Relaxed surfaces of AcP (Fm-3m)

Miller indices refer to the conventional cell with roughly a = 6.2 Å. A slab's termination, or an adsorbate's site, needn't be the most stable one. Unless it was free, the lattice is the bulk crystal's, which may come from another functional.

A (100) slab (5 Ac and 5 P atoms), relaxed in r2SCAN+rVV10:
10
Lattice="4.4487 0 0 0 4.4487 0 0 0 28.3827" pbc="T T F"
Ac 0 0 7.982
P 2.224 2.224 7.971
P 0 0 11.036
Ac 2.224 2.224 11.043
Ac 0 0 14.191
P 2.224 2.224 14.191
P 0 0 17.346
Ac 2.224 2.224 17.339
Ac 0 0 20.4
P 2.224 2.224 20.412
